Relaxed structures: Pm-3m LuPd(100) on Fm-3m Co(100)

1 cell of LuPd(100) on 2 of Co(100), with [001] along [001]; the film is strained by +3.1% and +3.1% in the plane and −2.8% along its normal. The learned potential PET-MAD placed the film on the substrate, for up to three pairs of terminations. DFT then relaxed up to 6 Å on each side of the interface, with the rest of the substrate held and the rest of the film rigid, and the same atoms of each slab alone.

The interface (14 Co, 4 Lu and 4 Pd atoms), relaxed in r2SCAN+rVV10:
22
Lattice="2.4765 2.4765 0 -2.4765 2.4765 0 0 0 38.4" pbc="T T F"
Co 0 0 7.265
Co 0 2.477 7.265
Co -1.238 1.238 9.016
Co 1.238 1.238 9.016
Co 0 0 10.768
Co 0 2.477 10.768
Co -1.238 1.238 12.519
Co 1.238 1.238 12.519
Co 0 0 14.264
Co 0 2.476 14.264
Co -1.238 1.238 15.983
Co -1.238 3.714 15.96
Co -0.001 0 17.729
Co 0.001 2.476 17.729
Lu -1.241 1.244 19.921
Pd 1.234 1.247 21.688
Lu -1.242 1.248 23.202
Pd 1.234 1.247 24.856
Lu -1.243 1.247 26.506
Pd 1.234 1.247 28.13
Lu 1.232 3.719 29.849
Pd 1.23 1.245 31.164

The strained slab of Pm-3m LuPd(100) alone (4 Lu and 4 Pd atoms), relaxed in r2SCAN+rVV10:
8
Lattice="2.4765 2.4765 0 -2.4765 2.4765 0 0 0 25.6" pbc="T T F"
Lu -1.237 1.247 7.263
Pd 1.236 1.247 8.678
Lu -1.244 1.253 10.441
Pd 1.233 1.249 12.074
Lu -1.244 1.249 13.724
Pd 1.233 1.249 15.348
Lu 1.231 3.721 17.067
Pd 1.229 1.247 18.382

The interface (14 Co, 4 Lu and 4 Pd atoms), relaxed in r2SCAN+rVV10:
22
Lattice="2.4765 2.4765 0 -2.4765 2.4765 0 0 0 38.4" pbc="T T F"
Co 0 0 7.591
Co 0 2.477 7.591
Co -1.238 1.238 9.342
Co 1.238 1.238 9.342
Co 0 0 11.093
Co 0 2.477 11.093
Co -1.238 1.238 12.844
Co 1.238 1.238 12.844
Co 0 0.001 14.589
Co 0 2.477 14.589
Co -1.237 1.239 16.332
Co 1.239 1.239 16.336
Co 0.001 0.002 18.04
Co 0.001 2.478 18.04
Pd -1.237 1.241 19.971
Lu 1.24 1.241 21.038
Pd -1.236 1.243 22.827
Lu 1.241 1.244 24.342
Pd -1.236 1.244 25.992
Lu 1.244 1.248 27.614
Pd -1.235 1.241 29.379
Lu -1.23 3.722 30.843

The strained slab of Pm-3m LuPd(100) alone (4 Lu and 4 Pd atoms), relaxed in r2SCAN+rVV10:
8
Lattice="2.4765 2.4765 0 -2.4765 2.4765 0 0 0 25.6" pbc="T T F"
Pd -1.238 1.245 7.28
Lu 1.24 1.244 8.561
Pd -1.239 1.242 10.27
Lu 1.239 1.244 11.879
Pd -1.237 1.244 13.53
Lu 1.243 1.248 15.152
Pd -1.236 1.241 16.917
Lu 1.244 1.245 18.381
